Relaxed structures from a DFT study of HfCp(NMe2)3 adsorbed on bare β-Ga2O3(010)

They can include metastable forms and reference structures, such as a clean host or a free molecule. Learned potentials proposed many of the starting structures, and made any amorphous part.

A slab (C11Ga48H23HfN3O72), relaxed in r2SCAN+rVV10 with the first 40 atoms held:
158
Lattice="11.595 0 0 -2.9132 11.8541 0 0 0 32" pbc="T T F"
O 1.456 0.069 5.014
O 7.253 0.069 5.014
O 1.499 3.641 5.036
O 7.296 3.641 5.036
O 4.134 3.983 5
O 9.931 3.983 5
O -1.263 7.878 5.001
O 4.535 7.878 5.001
O 1.372 8.219 5.035
O 7.17 8.219 5.035
O 1.415 11.791 5.014
O 7.213 11.791 5.014
Ga 1.415 1.8 5.404
Ga 7.213 1.8 5.404
Ga -0.049 4.481 5.366
Ga 5.748 4.481 5.366
Ga 2.92 7.38 5.366
Ga 8.718 7.38 5.366
Ga 1.456 10.06 5.404
Ga 7.253 10.06 5.404
Ga 4.34 0.983 6.488
Ga 10.137 0.983 6.488
Ga 3.006 4.064 6.47
Ga 8.803 4.064 6.47
Ga -0.135 7.796 6.471
Ga 5.663 7.796 6.471
Ga -1.469 10.877 6.488
Ga 4.329 10.877 6.488
O 0.099 5.854 6.574
O 5.896 5.854 6.574
O 2.772 6.006 6.574
O 8.57 6.006 6.574
O 0.068 2.008 6.723
O 5.866 2.008 6.723
O 2.818 2.07 6.684
O 8.616 2.07 6.684
O 0.053 9.79 6.684
O 5.85 9.79 6.684
O 2.803 9.852 6.723
O 8.6 9.852 6.723
O 4.177 4.057 8.034
O 4.486 7.794 8.042
O 4.3 0.001 8.096
O 1.519 3.869 8.106
O 7.352 3.892 8.137
O 9.984 4.111 8.072
O -1.32 7.793 8.095
O 1.292 7.992 8.146
O 7.106 7.977 8.122
O -1.406 11.824 8.099
O 4.372 11.839 8.133
O 7.16 11.846 8.065
Ga 1.315 1.878 8.242
Ga 5.788 4.914 8.188
Ga 0.006 4.971 8.216
Ga 8.658 6.926 8.217
Ga 2.854 6.981 8.158
Ga 7.337 9.948 8.238
Ga 1.541 9.952 8.208
Ga 7.124 1.896 8.265
Ga 2.95 3.994 9.48
Ga 8.788 4.032 9.545
Ga 5.669 7.841 9.53
Ga 4.289 1.02 9.62
Ga 10.066 0.992 9.574
O 2.741 2.031 9.622
O 8.568 2.086 9.621
O 2.75 5.906 9.611
Ga -1.476 10.845 9.634
O 0.141 1.728 9.745
O 5.909 1.859 9.742
O 5.835 5.934 9.687
Ga -0.203 7.861 9.652
O 0.13 9.79 9.69
O 5.893 9.818 9.683
O 2.791 9.943 9.681
O 8.486 10.009 9.734
Ga 4.371 10.887 9.707
O -0.017 5.972 9.753
O 8.672 5.967 9.777
O 1.382 3.799 11.007
O 4.196 3.994 10.98
O 4.352 7.875 10.995
O 9.976 3.894 11.118
O 7.111 7.981 11.099
Ga 1.629 9.972 11.134
O 9.899 0.099 11.209
O 7.17 3.844 11.155
Ga 2.885 6.818 11.196
O 1.399 8.029 11.243
O -1.415 8.181 11.199
O 1.282 11.828 11.161
Ga -0.068 4.929 11.319
Ga 5.709 5.003 11.303
Ga 7.264 10.012 11.33
O -1.379 11.556 11.33
Ga 1.224 1.734 11.35
Ga 6.841 1.902 11.435
Ga 8.718 7.008 11.378
O 4.289 11.815 11.351
Ga 2.824 3.996 12.226
Ga 10.007 1.539 12.346
Ga 5.683 7.767 12.332
Ga -1.527 9.862 12.306
Ga 8.588 4.169 12.379
O 2.698 2.197 12.562
O 2.588 5.729 12.62
Ga 4.109 1.002 12.7
O -0.262 6.015 12.73
O 5.674 9.586 12.651
O 0.041 1.947 12.772
O 5.664 1.87 12.829
O 8.46 2.33 12.816
O 8.482 5.892 12.79
O 5.566 6.042 12.79
O 8.373 9.835 12.794
Ga 4.238 10.713 12.84
Ga 0.528 7.613 12.882
O 2.474 10.053 12.861
O -0.044 9.396 13.342
H 1.563 0.168 13.464
H 3.622 8.22 13.95
H 3.37 6.524 14.291
C 2.012 0.043 14.442
N 3.509 0.196 14.416
N 1.648 7.76 14.538
H 6.598 1.199 14.577
C 3.097 7.527 14.615
H 3.348 2.272 14.826
H 1.09 5.74 14.767
Hf 1.676 10.046 14.794
H -1.201 10.933 14.85
N 4.062 10.965 14.778
H 6.124 10.463 15.003
H 1.57 0.83 15.052
H 8.222 0.795 15.106
C 7.167 0.515 15.206
C 3.807 1.386 15.272
C 0.974 6.683 15.304
H 5.029 9.132 15.341
H 4.875 1.56 15.351
H -0.097 6.882 15.382
C 5.155 10.207 15.441
H 3.457 7.689 15.638
H 6.903 0.631 16.263
H 3.378 1.273 16.265
H 1.383 6.559 16.306
H 5.192 10.46 16.503
H -0.468 8.692 16.795
C 0.395 9.325 16.928
H -0.479 11.354 16.879
C 0.393 10.729 16.975
C 1.731 8.901 17.137
H 2.079 7.891 17.235
C 1.72 11.171 17.159
H 4.964 0.335 17.26
C 2.541 10.033 17.266
H 3.599 10.027 17.461

A slab (C11Ga48H23HfN3O72), relaxed in r2SCAN+rVV10 with the first 40 atoms held:
158
Lattice="11.595 0 0 -2.9132 11.8541 0 0 0 32" pbc="T T F"
O 1.456 0.069 5.014
O 7.253 0.069 5.014
O 1.499 3.641 5.036
O 7.296 3.641 5.036
O 4.134 3.983 5
O 9.931 3.983 5
O -1.263 7.878 5.001
O 4.535 7.878 5.001
O 1.372 8.219 5.035
O 7.17 8.219 5.035
O 1.415 11.791 5.014
O 7.213 11.791 5.014
Ga 1.415 1.8 5.404
Ga 7.213 1.8 5.404
Ga -0.049 4.481 5.366
Ga 5.748 4.481 5.366
Ga 2.92 7.38 5.366
Ga 8.718 7.38 5.366
Ga 1.456 10.06 5.404
Ga 7.253 10.06 5.404
Ga 4.34 0.983 6.488
Ga 10.137 0.983 6.488
Ga 3.006 4.064 6.47
Ga 8.803 4.064 6.47
Ga -0.135 7.796 6.471
Ga 5.663 7.796 6.471
Ga -1.469 10.877 6.488
Ga 4.329 10.877 6.488
O 0.099 5.854 6.574
O 5.896 5.854 6.574
O 2.772 6.006 6.574
O 8.57 6.006 6.574
O 0.068 2.008 6.723
O 5.866 2.008 6.723
O 2.818 2.07 6.684
O 8.616 2.07 6.684
O 0.053 9.79 6.684
O 5.85 9.79 6.684
O 2.803 9.852 6.723
O 8.6 9.852 6.723
O 1.489 0.01 8.075
O 7.28 0.002 8.087
O 1.564 3.913 8.13
O 7.372 3.895 8.111
O 4.174 4.087 8.085
O 9.985 4.105 8.067
O -1.303 7.748 8.101
O 4.507 7.784 8.087
O 1.306 7.956 8.142
O 7.114 7.965 8.148
O 1.381 11.843 8.066
O 7.185 11.848 8.084
Ga 1.327 1.933 8.233
Ga 7.144 1.917 8.233
Ga 0.014 4.945 8.211
Ga 5.805 4.918 8.184
Ga 8.66 6.919 8.216
Ga 2.882 6.953 8.179
Ga 1.535 9.926 8.236
Ga 7.339 9.933 8.258
Ga 4.318 1.088 9.508
Ga -1.465 10.803 9.545
Ga 10.137 1.028 9.575
O 2.765 2.105 9.619
O 8.581 2.069 9.646
Ga 8.812 4.032 9.557
Ga 2.998 4.056 9.6
Ga -0.152 7.806 9.627
Ga 5.692 7.826 9.62
O 0.083 9.757 9.633
Ga 4.338 10.808 9.573
O 0.127 1.944 9.705
O 5.925 1.95 9.695
O 5.823 5.913 9.7
O 2.824 5.965 9.714
O 5.901 9.79 9.658
O 2.737 9.913 9.718
O 0.056 5.91 9.77
O 8.62 5.936 9.758
O 8.528 9.938 9.752
O 4.24 0.073 11.036
O 7.326 3.833 11.102
O 10.08 3.91 11.101
O 4.452 7.939 11.145
O -1.408 11.84 11.073
O 4.431 11.819 11.14
O 10.032 0.079 11.175
O 1.544 3.878 11.185
O 4.195 3.982 11.181
Ga 2.891 6.997 11.239
O -1.355 7.799 11.216
O 7.142 8.007 11.232
Ga 1.339 1.871 11.275
Ga 7.099 1.867 11.285
Ga 5.782 4.916 11.275
O 1.333 8.019 11.26
Ga 1.496 10.04 11.263
Ga 0.003 4.927 11.36
Ga 8.621 6.884 11.391
Ga 7.318 9.984 11.366
Ga 4.403 1.292 12.363
Ga 10.161 1.434 12.387
Ga 8.699 4.091 12.394
Ga 4.284 10.512 12.423
Ga -1.561 10.62 12.396
O 0.013 9.832 12.536
O 2.824 2.052 12.604
Ga 2.869 4.021 12.556
Ga 5.679 7.737 12.617
Ga -0.101 7.874 12.592
O 6.074 5.94 12.688
O 5.838 9.703 12.689
O 0.189 1.901 12.756
O 5.976 1.892 12.771
O 8.622 2.264 12.782
O 8.885 5.799 12.837
O 2.99 5.996 12.766
O 8.483 10.006 12.841
O 2.613 10.187 12.766
O 0.307 5.91 12.895
H 2.844 8.427 13.767
H 4.809 6.378 14.268
Hf 1.765 6.307 14.437
N 2.406 4.157 14.459
N 0.044 7.832 14.546
H 0.406 3.502 14.643
C 4.713 7.412 14.569
C 3.441 8.14 14.646
H 4.505 4.478 14.706
H -1.501 6.368 14.652
H 1.144 9.631 14.724
H 1.596 2.226 14.791
H 9.529 8.031 14.782
C 1.394 3.269 15.042
H 3.946 2.852 15.114
C -1.258 7.344 15.066
C 3.684 3.916 15.162
C 0.352 9.093 15.236
H -0.533 9.741 15.262
C 5.565 7.961 15.559
C 3.655 9.175 15.589
H 6.532 7.554 15.826
H 2.968 9.985 15.786
H 1.392 3.395 16.128
C 4.931 9.056 16.147
H 3.603 4.202 16.215
H -1.223 7.303 16.157
H 0.65 8.875 16.268
N 1.734 6.164 16.489
H -0.228 5.375 16.553
H 3.745 6.673 16.874
H 5.351 9.706 16.901
C 0.579 5.685 17.222
C 2.826 6.425 17.404
H 0.834 4.814 17.846
H 0.176 6.454 17.899
H 3.025 5.557 18.052
H 2.593 7.273 18.066
